Relaxed structures from a DFT study of one Ar atom in amorphous ZrO2

They can include metastable forms, forms that only their symmetry keeps from distorting, and reference structures, such as a clean host or a free molecule. Many lattices were held, and may come from another functional. Learned potentials proposed many of the starting structures, and made any amorphous part.

A cell of the film (72 O and 36 Zr atoms), relaxed in r2SCAN+rVV10:
108
Lattice="10.782 -0.2417 0.271 -0.2384 11.3992 0.0377 0.2715 0.0354 10.8581" pbc="T T T"
Zr 9.643 2.398 0.255
O 2.539 5.729 0.32
Zr 7.766 9.174 0.34
Zr 3.789 1.031 0.62
O 3.288 3.027 0.594
Zr 0.267 10.772 0.556
O 9.937 6.127 0.729
O 4.996 7.637 0.929
O 7.601 7.261 0.989
O 5.567 4.635 1.095
Zr 0.681 5.1 1.082
O 5.614 1.864 1.367
Zr 2.765 7.629 1.364
O 1.543 9.353 1.351
O 9.537 9.214 1.461
O 6.662 10.311 1.816
O 9.377 1.001 2.019
O 10.021 3.547 1.996
O 1.232 0.362 2.139
O 0.93 6.883 2.107
O 3.771 10.995 2.071
Zr 7.298 0.996 2.212
Zr 6.186 6.278 2.16
Zr 3.856 4.079 2.329
O 3.803 6.166 2.564
Zr 9.777 7.427 2.553
O 1.831 4.364 2.766
O 8.134 5.864 2.974
O 3.377 8.616 3.162
Zr 5.128 9.975 3.165
O 7.301 2.789 3.299
Zr 1.892 10.182 3.28
O 4.177 2.653 3.612
O 5.824 7.792 3.593
O 0.259 8.937 3.577
Zr 8.812 4.113 3.724
Zr 10.616 0.966 3.768
O 6.306 0.33 3.885
O 5.437 4.949 3.888
O 1.586 2.112 4.123
O 8.599 8.16 4.16
Zr 3.956 6.881 4.453
O 10.047 2.669 4.636
O 10.352 5.331 4.635
O 8.876 11.199 4.634
Zr 1.146 4.108 4.723
O 3.3 10.879 4.692
Zr 5.722 3.037 4.8
O 0.676 11.165 4.776
O 5.757 9.674 5.214
O 2.531 5.812 5.412
Zr 7.008 7.952 5.365
Zr 9.906 9.423 5.406
O 8.102 4.271 5.646
Zr 7.378 -0.103 5.744
Zr 2.4 1.217 5.732
O 3.183 8.339 5.77
O 7.185 1.906 5.92
O 4.411 1.616 6.072
O 2.206 3.264 6.222
O 5.172 6.732 6.208
O 10.263 7.601 6.419
O 7.95 9.425 6.363
Zr 4.125 10.06 6.427
Zr 9.492 5.684 6.564
O 5.452 3.855 6.728
O 7.678 6.672 6.736
O 10.543 3.901 6.912
O 0.967 1.372 7.242
Zr 8.518 2.796 7.254
Zr 3.028 6.836 7.283
O 10.367 9.972 7.361
O 8.619 0.525 7.538
O 2.753 11.064 7.483
O 5.747 11.252 7.461
Zr 6.225 5.49 7.679
Zr 4.95 2.163 7.93
Zr 1.078 3.334 8.03
O 4.271 8.849 8.1
O 8.099 4.608 8.17
O 2.153 5.166 8.196
O 1.72 8.08 8.187
Zr 10.513 8.184 8.39
Zr 10.406 0.122 8.636
O 7.019 2.243 8.616
O 10.13 6.13 8.56
O 3.109 2.69 8.683
O 4.393 6.218 8.713
O 9.891 2.33 8.906
Zr 7.171 0.157 9.134
Zr 2.572 9.825 9.114
O 5.341 3.945 9.283
O 6.792 6.536 9.446
O 0.517 10.017 9.436
Zr 3.401 4.502 9.705
O 9.007 8.114 9.718
O 5.273 1.033 9.836
Zr 5.275 7.925 9.788
O 6.355 9.641 9.929
O 8.67 10.747 9.952
Zr 8.756 6.016 10.065
O 0.888 3.888 10.209
O 0.312 1.087 10.277
O 3.349 8.424 10.37
O 2.523 11.295 10.505
Zr 6.624 3.13 10.691
O 8.413 4.061 10.839
O 7.973 1.499 10.946

A cell of the film with one added Ar (1 Ar, 72 O and 36 Zr atoms), relaxed in r2SCAN+rVV10:
109
Lattice="10.782 -0.2417 0.271 -0.2384 11.3992 0.0377 0.2715 0.0354 10.8581" pbc="T T T"
Zr 9.698 2.416 0.259
Zr 7.721 9.074 0.334
O 2.599 5.673 0.413
Zr 3.777 1.018 0.594
O 3.279 2.998 0.619
Zr 0.132 10.899 0.565
O 5.066 7.745 0.848
O 7.62 7.025 0.854
O 5.644 4.564 1.152
O 5.668 1.769 1.257
Zr 0.783 4.98 1.387
Zr 2.893 7.658 1.363
O 9.503 9.194 1.364
O 1.263 9.251 1.452
O 6.672 10.288 1.781
O 9.467 0.747 1.863
O 3.748 10.955 2.022
O 1.291 0.431 2.096
O 9.798 5.713 2.118
Zr 6.18 6.293 2.14
Zr 7.366 0.985 2.178
O 10.24 3.177 2.16
O 1.292 6.822 2.281
Zr 3.917 4.027 2.373
O 3.966 6.195 2.485
Zr 10.354 7.706 2.646
O 1.944 4.357 2.916
O 3.389 8.654 3.126
Zr 5.147 9.969 3.139
O 7.424 2.816 3.197
Zr 1.962 10.302 3.268
O 4.286 2.44 3.455
O 5.765 7.855 3.505
Zr 8.877 4.329 3.634
O 7.559 5.964 3.609
Zr 10.618 1.154 3.681
O 6.341 0.345 3.848
O 8.845 8.314 3.949
O 0.579 8.897 3.881
O 5.127 4.798 4.021
O 1.599 2.199 4.164
Zr 3.882 6.825 4.433
O 9.171 -0.084 4.54
O 10.019 2.761 4.688
Zr 5.726 2.918 4.747
O 10.382 5.378 4.723
O 3.348 10.911 4.676
O 0.702 11.287 4.713
Zr 1.111 4.12 4.87
Zr 7.206 7.849 5.013
O 5.808 9.616 5.155
O 2.408 5.858 5.444
Zr 9.97 9.552 5.387
O 8.146 4.249 5.64
O 3.202 8.347 5.726
Zr 7.17 11.249 5.722
Zr 2.39 1.229 5.755
O 7.217 1.873 5.876
O 4.412 1.627 6.06
O 4.999 6.63 6.178
O 8.022 9.394 6.162
O 2.224 3.275 6.31
O 10.132 7.653 6.397
Zr 4.174 10.03 6.378
Zr 9.429 5.695 6.549
O 7.562 6.663 6.575
O 5.477 3.782 6.711
O 10.543 3.929 6.966
Zr 8.487 2.798 7.203
O 0.948 1.384 7.251
Zr 2.958 6.852 7.258
O 10.378 10.031 7.33
O 2.789 11.096 7.436
O 5.792 11.173 7.396
O 8.605 0.508 7.529
Zr 6.098 5.495 7.538
Zr 4.902 2.173 7.951
Zr 1.053 3.34 8.096
O 1.651 8.176 8.065
O 4.198 8.864 8.078
O 7.997 4.641 8.154
O 2.082 5.194 8.253
Zr 10.43 8.232 8.318
O 10.024 6.152 8.505
Zr 10.363 0.158 8.632
O 6.987 2.222 8.603
O 3.071 2.696 8.741
O 4.318 6.221 8.699
O 9.859 2.362 8.896
Zr 7.147 0.124 9.094
Zr 2.496 9.897 9.065
O 5.32 3.944 9.306
O 6.683 6.595 9.271
O 0.447 10.065 9.427
O 8.909 8.091 9.645
Zr 3.377 4.522 9.743
Zr 5.191 7.983 9.701
O 5.205 0.931 9.756
Zr 8.488 5.998 9.842
O 6.36 9.621 9.857
O 8.648 10.735 9.988
O 0.383 1.177 10.182
O 0.846 3.977 10.317
Ar 0.586 7.168 10.432
O 3.278 8.493 10.359
O 2.45 11.254 10.554
Zr 6.679 3.137 10.682
O 8.049 1.571 10.935
O 8.483 4.149 10.852

A cell of the film with one added Ar (1 Ar, 72 O and 36 Zr atoms), relaxed in r2SCAN+rVV10:
109
Lattice="10.782 -0.2417 0.271 -0.2384 11.3992 0.0377 0.2715 0.0354 10.8581" pbc="T T T"
Zr 9.655 2.313 0.266
Zr 7.562 9.033 0.318
Zr 3.764 0.968 0.528
O 2.558 5.55 0.523
O 3.255 2.954 0.65
Zr 0.075 10.859 0.579
O 5.469 7.993 0.877
Zr 0.45 5.146 1.115
O 5.564 4.629 1.166
O 7.876 7.088 1.155
O 5.626 1.8 1.3
O 1.261 9.272 1.326
Zr 2.637 7.648 1.401
O 9.354 9.303 1.371
O 6.642 10.325 1.713
O 9.448 0.739 1.877
O 3.734 10.927 2.017
O 1.244 0.382 2.129
O 10.184 3.199 2.088
Zr 6.232 6.337 2.071
Zr 7.338 0.934 2.176
Zr 3.605 4.332 2.169
O 1.037 6.854 2.205
O 3.984 6.347 2.398
Zr 9.985 7.619 2.435
O 9.535 5.619 2.466
O 1.764 4.427 2.889
O 3.288 8.614 3.135
Zr 5.135 9.85 3.055
O 7.436 2.705 3.288
Zr 1.843 10.225 3.271
Ar 4.227 1.93 3.648
O 5.758 7.743 3.563
O 0.27 8.944 3.641
Zr 10.579 1.037 3.719
Zr 8.99 4.176 3.669
O 7.111 5.323 3.682
O 6.303 0.177 3.783
O 4.549 4.593 4.028
O 8.593 8.004 4.053
O 1.565 2.119 4.185
O 9.052 -0.155 4.516
Zr 3.851 6.818 4.469
O 10 2.66 4.73
O 3.144 10.845 4.711
O 0.547 11.196 4.749
Zr 6.247 3.688 4.794
Zr 1.141 4.08 4.887
O 10.374 5.258 4.865
O 5.645 9.599 5.157
Zr 6.974 7.867 5.276
Zr 9.821 9.418 5.392
O 2.403 5.831 5.509
Zr 7.288 -0.104 5.641
O 8.063 4.22 5.702
O 3.195 8.286 5.778
Zr 2.196 1.082 5.858
O 7.015 1.931 5.907
O 5.168 6.607 6.102
O 7.883 9.408 6.207
O 2.199 3.169 6.343
O 4.153 1.162 6.421
O 10.173 7.61 6.434
Zr 4.067 10.142 6.45
Zr 9.444 5.677 6.632
O 5.436 3.864 6.741
O 7.613 6.667 6.774
O 10.499 3.842 7.014
O 0.828 1.356 7.308
Zr 8.478 2.726 7.279
Zr 2.948 6.847 7.308
O 10.255 9.95 7.348
O 2.387 10.744 7.434
O 5.793 11.094 7.397
O 8.558 0.519 7.488
Zr 6.204 5.496 7.773
Zr 4.908 2.204 7.916
Zr 1.006 3.29 8.13
O 4.178 8.855 8.116
O 8.048 4.574 8.228
O 2.112 5.136 8.25
O 1.627 7.999 8.268
Zr 10.434 8.177 8.41
O 10.114 6.112 8.525
O 6.961 2.223 8.641
Zr 10.29 0.05 8.657
O 4.355 6.221 8.709
O 3.072 2.674 8.781
O 9.784 2.294 8.948
Zr 7.108 0.117 9.068
Zr 2.446 9.75 9.162
O 5.311 3.959 9.354
O 0.381 9.995 9.466
O 6.75 6.508 9.555
O 5.177 0.917 9.721
Zr 3.347 4.481 9.725
Zr 5.239 7.946 9.738
O 8.85 8.086 9.652
O 6.326 9.622 9.745
O 8.569 10.742 9.988
Zr 8.842 6.004 10.093
O 0.368 1.11 10.177
O 0.805 3.899 10.24
O 3.36 8.338 10.434
O 2.437 11.229 10.529
Zr 6.669 3.176 10.737
O 7.99 1.559 10.971
O 8.475 4.116 10.971
O 10.605 6.413 11.132

A cell of the film with one added Ar (1 Ar, 72 O and 36 Zr atoms), relaxed in r2SCAN+rVV10:
109
Lattice="10.782 -0.2417 0.271 -0.2384 11.3992 0.0377 0.2715 0.0354 10.8581" pbc="T T T"
Zr 7.845 9.218 0.287
O 2.615 5.687 0.434
O 3.368 3.034 0.485
Zr 0.291 10.889 0.59
O 9.982 6.22 0.653
Zr 3.875 1.063 0.866
O 7.582 7.296 0.884
O 4.987 7.677 0.942
Zr 0.646 5.155 1.033
O 5.857 1.612 1.271
O 5.646 4.542 1.366
Zr 2.783 7.635 1.389
O 9.572 9.244 1.442
O 1.532 9.349 1.361
O 9.6 0.897 1.936
O 10.001 3.574 1.937
O 6.797 10.259 1.894
Zr 6.202 6.397 2.02
O 3.827 10.759 2.032
O 0.958 6.897 2.119
O 1.384 0.399 2.17
Zr 7.505 0.914 2.204
Zr 3.659 4.034 2.314
Zr 9.819 7.455 2.553
O 1.699 4.367 2.719
O 3.972 6.126 2.681
O 4.084 2.02 2.814
O 8.289 5.896 2.844
Zr 5.195 9.913 3.148
O 3.349 8.567 3.215
O 7.349 2.717 3.258
Zr 1.915 10.166 3.288
O 5.842 7.795 3.603
O 0.266 8.954 3.601
Zr 8.866 4.11 3.694
O 6.234 0.379 3.848
Zr 10.709 0.996 3.751
O 1.667 2.14 4.152
O 8.586 8.201 4.159
O 4.153 3.961 4.277
Zr 5.379 2.378 4.443
O 9.079 -0.13 4.52
O 10.148 2.711 4.545
Ar 6.311 5.203 4.476
Zr 3.809 6.957 4.535
O 10.382 5.374 4.61
O 3.261 10.892 4.707
Zr 1.214 4.153 4.762
O 0.649 11.197 4.777
O 5.755 9.728 5.232
Zr 7.016 8.015 5.383
Zr 9.898 9.456 5.406
O 2.375 5.941 5.489
O 8.327 4.202 5.684
Zr 7.405 -0.05 5.761
Zr 2.312 1.186 5.788
O 3.108 8.432 5.83
O 7.08 1.923 5.888
O 4.362 1.522 6.018
O 5.052 6.784 6.25
O 2.231 3.252 6.264
O 10.258 7.662 6.415
O 7.967 9.469 6.383
Zr 4.103 10.125 6.449
Zr 9.544 5.704 6.547
O 7.64 6.621 6.645
O 5.521 3.842 6.83
O 10.636 3.957 6.889
O 0.913 1.411 7.238
Zr 8.474 2.834 7.25
O 5.976 -0.099 7.443
Zr 3.004 6.893 7.366
O 10.381 10.022 7.356
O 8.606 0.58 7.51
O 2.722 11.095 7.526
Zr 6.194 5.487 7.724
Zr 4.989 2.226 7.919
Zr 1.103 3.379 8.024
O 4.288 8.922 8.139
O 8.125 4.672 8.179
O 2.164 5.216 8.222
O 1.738 8.151 8.269
Zr 10.549 8.238 8.384
O 10.175 6.176 8.533
Zr 10.386 0.161 8.636
O 3.15 2.745 8.64
O 7.042 2.287 8.653
O 4.392 6.26 8.767
O 9.897 2.404 8.882
Zr 7.114 0.206 9.15
Zr 2.587 9.919 9.209
O 5.397 4.02 9.385
O 6.795 6.6 9.443
O 0.526 10.091 9.469
Zr 3.428 4.504 9.723
O 9.01 8.16 9.655
Zr 5.279 7.991 9.771
O 5.295 1.122 9.862
O 8.654 10.804 9.929
Zr 8.767 6.033 10
O 6.347 9.702 9.99
O 0.381 1.149 10.204
O 0.948 3.942 10.193
O 3.356 8.427 10.397
O 2.567 11.357 10.605
Zr 6.651 3.111 10.763
O 8.409 4.125 10.815
O 8.141 1.551 10.956
Zr 9.972 2.482 11.055

A cell of the film with one added Ar (1 Ar, 72 O and 36 Zr atoms), relaxed in r2SCAN+rVV10:
109
Lattice="10.782 -0.2417 0.271 -0.2384 11.3992 0.0377 0.2715 0.0354 10.8581" pbc="T T T"
O 2.321 5.923 0.213
O 7.769 1.736 0.278
Zr 7.762 9.313 0.424
Zr 3.832 1.088 0.502
Zr 0.337 10.902 0.529
O 2.991 2.894 0.706
O 4.775 4.729 0.7
O 4.837 7.6 0.827
O 7.162 4.998 0.992
O 9.97 6.396 0.999
Zr 0.659 5.192 1.228
O 7.432 7.488 1.158
O 5.531 2.141 1.294
Zr 2.743 7.654 1.323
O 1.274 9.209 1.443
O 9.506 9.581 1.541
O 6.607 10.503 1.778
Zr 5.827 6.213 1.897
O 9.882 3.751 1.961
O 3.739 11.091 2.03
Zr 7.221 1.177 2.195
O 1.181 0.32 2.267
O 1.079 6.849 2.347
Zr 3.726 3.954 2.384
O 9.26 1.397 2.546
Zr 10.257 7.884 2.521
O 3.667 6.168 2.563
O 1.779 4.324 2.821
O 3.435 8.694 3.091
Zr 5.132 10.085 3.133
O 7.17 2.871 3.365
Ar 8.063 5.777 3.357
Zr 1.991 10.24 3.355
O 5.828 7.719 3.502
O 5.341 4.837 3.649
O 3.98 2.584 3.807
O 0.534 8.899 3.841
O 6.308 0.411 3.903
Zr 9.047 3.41 3.909
Zr 10.614 0.752 3.996
O 8.815 8.124 4.088
O 1.304 2.235 4.352
Zr 3.988 6.985 4.411
O 3.43 10.91 4.646
O 8.927 10.861 4.634
O 10.386 4.926 4.661
Zr 5.645 2.987 4.837
Zr 1.37 4.255 4.911
O 0.796 11.116 4.935
O 5.818 9.646 5.097
Zr 7.086 7.929 5.219
O 9.589 2.035 5.252
O 2.626 5.815 5.45
O 8.144 4.12 5.571
Zr 9.989 9.282 5.555
O 3.159 8.355 5.727
Zr 7.206 11.249 5.742
Zr 2.448 1.242 5.819
O 6.99 1.828 6.043
O 5.198 6.787 6.145
O 4.438 1.536 6.205
O 2.381 3.235 6.372
O 7.955 9.294 6.359
Zr 4.202 10.024 6.394
O 7.688 6.581 6.533
O 10.306 7.444 6.505
O 5.362 3.95 6.645
Zr 9.466 5.549 6.66
O 10.742 3.928 6.966
Zr 8.556 2.657 7.165
Zr 3.064 6.831 7.323
O 1.13 1.314 7.409
O 2.775 10.992 7.388
O 5.865 10.965 7.381
O 8.638 0.434 7.466
O 10.328 9.88 7.462
Zr 6.266 5.521 7.626
O 8.001 4.489 7.918
Zr 5.018 2.289 7.974
Zr 1.196 3.33 8.134
O 4.225 8.794 8.059
O 1.705 8.044 8.246
O 2.257 5.174 8.262
Zr 10.486 8.075 8.502
Zr 10.386 0.127 8.66
O 7.062 2.163 8.659
O 9.897 6.126 8.692
O 4.446 6.255 8.733
O 9.974 2.251 8.812
O 3.219 2.74 8.869
Zr 7.112 0.098 9.028
Zr 2.526 9.853 9.056
O 5.466 3.996 9.206
O 6.856 6.629 9.389
O 0.501 10.034 9.476
O 5.213 0.867 9.69
Zr 5.274 7.98 9.708
Zr 3.528 4.544 9.901
O 9.078 8.212 9.939
O 6.367 9.639 9.972
O 8.6 10.902 9.969
O 0.929 3.942 10.272
O 8.794 4.072 10.271
O 3.37 8.643 10.401
Zr 8.66 6.171 10.466
O 2.484 11.288 10.529
O 10.99 0.893 10.648
Zr 6.797 3.464 10.711
Zr 9.955 2.637 11.039

A cell of the film (72 O and 36 Zr atoms), relaxed in r2SCAN+rVV10:
108
Lattice="10.782 -0.2417 0.271 -0.2384 11.3992 0.0377 0.2715 0.0354 10.8581" pbc="T T T"
Zr 9.632 2.468 0.252
O 2.511 5.765 0.295
Zr 7.73 9.151 0.363
Zr 0.216 10.925 0.529
Zr 3.795 1.016 0.625
O 3.292 3.003 0.601
O 10.019 6.295 0.845
O 7.52 7.189 0.948
O 4.967 7.635 0.891
O 5.546 4.558 1.139
Zr 0.672 5.14 1.126
O 5.64 1.776 1.333
Zr 2.818 7.63 1.355
O 1.245 9.206 1.399
O 9.486 9.415 1.417
O 6.661 10.313 1.82
O 9.46 1.02 1.984
O 9.936 3.655 1.982
O 3.745 10.934 2.039
O 1.291 0.378 2.136
Zr 7.341 0.997 2.218
Zr 6.106 6.251 2.151
O 1.131 6.802 2.259
Zr 3.821 4.023 2.388
O 3.836 6.151 2.523
Zr 10.292 7.787 2.461
O 1.808 4.319 2.773
O 3.37 8.617 3.134
Zr 5.135 9.96 3.179
O 7.299 2.788 3.288
Zr 1.979 10.246 3.299
O 7.722 5.903 3.37
O 4.21 2.499 3.545
O 5.759 7.807 3.54
Zr 8.767 4.209 3.738
Zr 10.655 1.008 3.769
O 0.54 8.891 3.799
O 6.35 0.308 3.892
O 8.844 8.283 3.935
O 5.205 4.856 3.972
O 1.606 2.135 4.157
Zr 3.897 6.818 4.461
O 9.197 -0.174 4.605
O 10.048 2.706 4.572
O 10.306 5.34 4.67
O 3.404 10.86 4.671
Zr 5.701 2.95 4.798
Zr 1.102 4.119 4.755
O 0.753 11.205 4.788
Zr 7.228 7.861 5.024
O 5.829 9.583 5.183
O 2.414 5.827 5.405
Zr 10.003 9.45 5.432
O 8.12 4.187 5.672
Zr 2.415 1.227 5.769
O 3.179 8.324 5.763
Zr 7.183 11.228 5.759
O 7.186 1.845 5.915
O 4.423 1.622 6.084
O 2.2 3.267 6.247
O 5.001 6.603 6.24
O 8.036 9.337 6.197
Zr 4.193 9.987 6.414
O 7.596 6.609 6.523
O 10.21 7.592 6.458
Zr 9.459 5.667 6.612
O 5.488 3.809 6.745
O 10.539 3.891 6.915
O 0.974 1.362 7.268
Zr 8.471 2.784 7.251
Zr 3.014 6.817 7.288
O 10.386 9.978 7.374
O 2.813 11.056 7.445
O 5.802 11.143 7.428
O 8.613 0.491 7.533
Zr 6.185 5.503 7.634
Zr 4.924 2.179 7.956
Zr 1.062 3.33 8.048
O 8.071 4.632 8.144
O 4.243 8.816 8.104
O 2.142 5.153 8.204
O 1.711 8.093 8.219
Zr 10.514 8.187 8.412
Zr 10.372 0.138 8.636
O 6.996 2.219 8.632
O 10.099 6.14 8.609
O 3.088 2.685 8.705
O 4.367 6.211 8.758
O 9.859 2.355 8.898
Zr 7.149 0.128 9.114
Zr 2.544 9.859 9.094
O 5.328 3.94 9.302
O 6.811 6.598 9.357
O 0.494 10.07 9.438
Zr 3.385 4.503 9.73
O 5.23 0.971 9.8
Zr 5.251 7.936 9.76
O 9.029 8.147 9.764
O 6.355 9.629 9.929
O 8.643 10.769 9.968
Zr 8.715 6.074 10.113
O 0.332 1.18 10.221
O 0.871 3.929 10.238
O 3.347 8.553 10.413
O 2.484 11.272 10.555
Zr 6.623 3.13 10.706
O 8.393 4.13 10.845
O 8.011 1.555 10.968

A cell of the film with one added Ar (1 Ar, 72 O and 36 Zr atoms), relaxed in r2SCAN+rVV10:
109
Lattice="10.8604 0.1515 -0.11 0.1508 10.7587 0.045 -0.1126 0.0447 11.4632" pbc="T T T"
O 1.863 2.669 0.027
O 4.901 6.319 -0.007
O 10.14 8.807 0.201
Zr 8.133 9.259 0.301
O 0.117 0.532 0.417
O 10.021 3.064 0.398
Zr 10.33 5.076 0.455
Zr 6.917 5.757 0.551
Zr 3.59 7.657 0.774
O 6.143 3.792 1.209
O 6.713 10.475 1.151
O 7.705 7.584 1.298
Ar 3.306 4.396 1.397
Zr 4.71 10.673 1.397
Zr 0.923 1.902 1.633
O 1.755 9.065 1.572
O 8.597 4.93 1.801
O 10.607 6.755 1.85
O 9.06 10.299 1.897
O 2.787 0.912 2.067
Zr 10.613 8.95 2.334
O 0.463 4.049 2.355
O 2.86 6.829 2.514
O 4.422 8.813 2.464
O 6.189 6.088 2.685
O 5.381 1.096 2.92
Zr 7.438 0.425 2.965
O 10.261 1.778 2.959
O 7.672 2.475 3.059
Zr 8.515 6.563 3.119
Zr 6.148 3.916 3.294
Zr 1.262 5.828 3.257
Zr 9.445 3.567 3.4
O 9.219 8.367 3.637
Zr 2.52 8.94 3.603
Zr 3.596 1.654 3.833
O 4.291 3.521 3.797
O 6.708 9.466 3.844
O 0.815 10.184 3.773
O 0.957 7.687 4.024
Zr 5.487 7.698 4.092
O 1.695 2.348 4.242
O 7.856 4.799 4.205
O 10.196 5.614 4.253
O 3.64 10.416 4.613
O 8.841 10.864 4.721
O 7.411 7.142 4.803
Zr 10.618 0.905 4.875
O 3.581 7.838 5.017
O 1.891 5.222 5.152
O 9.706 2.817 5.274
O 5.222 6 5.311
Zr 8.084 9.036 5.382
O 6.347 3.474 5.562
O 3.758 1.844 5.961
Zr 2.115 3.274 6.043
Zr 7.066 5.393 6.04
O 5.891 8.798 6.149
Zr 10.775 6.187 6.186
O 9.773 7.961 6.17
Zr 3.456 6.338 6.438
Zr 4.634 10.432 6.41
O 0.801 1.727 6.619
O 6.071 0.916 6.653
O 10.904 10.317 6.719
O 3.707 4.301 6.901
O 9.053 4.995 6.857
Zr 5.263 2.857 7.066
O 1.586 6.894 7.181
O 0.763 4.282 7.327
Zr 9.936 3.163 7.367
O 7.559 6.92 7.433
O 8.068 9.624 7.402
O 3.067 10.348 7.664
O 8.744 1.603 7.905
O 6.253 4.661 7.902
O 4.609 7.077 8.006
Zr 9.995 8.966 7.963
Zr 1.104 0.386 8.196
Zr 6.381 8.25 8.323
Zr 7.216 0.528 8.531
O 10.102 6.867 8.531
O 5.416 10.07 8.536
O 2.907 1.995 8.576
O 5.67 1.896 8.94
Zr 8.246 5.577 8.995
O 0.952 8.731 9.041
O 0.368 2.222 9.095
O 9.135 3.796 9.221
O 2.857 5.465 9.164
Zr 1.247 6.662 9.293
O 10.309 10.681 9.438
Zr 4.924 5.521 9.455
Zr 3.881 0.39 9.557
Zr 2.152 3.496 9.791
O 6.596 6.886 9.82
O 7.595 9.457 9.797
O 1.989 0.09 10.092
O 4.269 3.72 10.196
Zr 9.688 1.87 10.285
O 6.743 4.52 10.343
O 7.676 1.445 10.493
O 0.659 5.043 10.47
Zr 5.987 2.722 10.928
O 8.741 6.042 10.928
O 1.923 7.559 11.011
Zr 0.872 9.538 11.032
O 4.538 1.298 11.285
O 4.126 9.45 11.285

A cell of the film with one added Ar (1 Ar, 72 O and 36 Zr atoms), relaxed in r2SCAN+rVV10:
109
Lattice="10.8604 0.1515 -0.11 0.1508 10.7587 0.045 -0.1126 0.0447 11.4632" pbc="T T T"
O 4.569 1.178 0.026
O 4.862 6.248 0.027
Zr 2.595 4.333 0.111
O 10.278 8.834 0.068
Zr 8.219 9.347 0.176
O 0.21 0.572 0.306
Zr 10.188 4.92 0.454
Zr 6.905 5.815 0.508
O 9.471 2.983 0.724
Zr 3.535 7.574 0.783
O 6.722 10.411 1.132
O 6.127 3.898 1.215
O 7.782 7.659 1.18
O 1.821 8.853 1.448
O 2.573 5.883 1.599
Zr 0.981 1.942 1.679
O 2.803 3.016 1.702
O 9.109 10.285 1.748
Zr 4.755 10.536 1.68
O 8.497 5.005 1.832
O 10.464 6.667 1.862
O 2.639 0.527 2.15
Zr 10.677 8.793 2.144
O 0.336 4.02 2.368
O 4.349 8.523 2.45
O 5.453 1.44 2.666
O 6.263 6.214 2.703
Zr 7.539 0.506 2.849
O 10.344 1.794 2.941
O 7.715 2.536 3.079
Zr 8.474 6.623 3.112
Zr 6.195 4.046 3.243
Zr 1.198 5.753 3.2
Zr 9.452 3.557 3.406
Zr 3.613 2.038 3.463
O 0.606 10.147 3.465
O 9.357 8.377 3.594
O 4.3 3.86 3.731
O 1.22 7.665 3.65
Zr 2.447 9.362 3.75
O 6.808 9.615 3.887
O 4.221 10.515 4.073
O 1.675 2.268 4.246
O 7.899 4.884 4.238
Zr 5.484 7.876 4.207
O 10.232 5.611 4.292
O 8.811 0.238 4.474
Zr -0.009 0.729 4.899
O 7.435 7.311 4.878
O 3.476 7.801 4.854
O 1.897 5.175 5.124
Zr 8.437 9.2 5.242
O 9.816 2.738 5.271
O 5.28 6.105 5.365
O 6.338 3.536 5.459
O 2.079 10.277 5.614
O 3.799 1.96 5.774
Zr 2.09 3.251 6.032
Zr 7.13 5.459 6.034
Zr 4.329 10.592 6.109
O 9.748 7.791 6.183
O 5.419 8.826 6.203
Zr 10.733 6.011 6.292
Zr 3.416 6.283 6.268
O 0.878 1.632 6.706
O 10.425 10.23 6.679
O 5.822 0.783 6.773
O 3.717 4.265 6.937
O 8.961 4.845 6.946
Zr 5.424 2.819 6.976
O 0.614 4.111 7.234
O 7.794 9.572 7.214
O 1.609 6.743 7.266
Zr 9.861 2.856 7.371
O 7.962 2.093 7.595
O 7.643 6.955 7.557
O 6.27 4.649 7.876
O 3.382 10.501 7.887
Zr 1.25 10.651 7.875
O 4.446 6.922 7.982
Zr 6.108 8.159 8.065
Zr 9.566 8.659 8.053
Zr 7.154 0.513 8.481
O 10.12 6.687 8.558
O 10.488 1.3 8.751
Ar 2.408 2.624 8.921
Zr 8.169 5.414 8.995
O 0.529 8.931 9.029
O 5.425 1.764 9.08
O 5.794 9.805 9.198
O 9.442 3.752 9.361
Zr 1.278 6.698 9.357
Zr 4.889 5.428 9.457
O 2.827 5.443 9.624
O 8.459 9.618 9.592
Zr 4.022 0.107 9.825
O 6.461 6.846 9.755
O 1.972 0.09 9.864
O 6.715 4.412 10.312
O 7.687 1.374 10.45
Zr 9.653 2.018 10.532
O 4.246 3.747 10.621
O 2.294 7.934 10.579
O 8.663 5.978 10.875
O 0.745 5.655 11.004
Zr 5.9 2.633 11.089
Zr 1.066 9.601 11.064
O 0.839 3.165 11.373
O 4.125 9.487 11.437
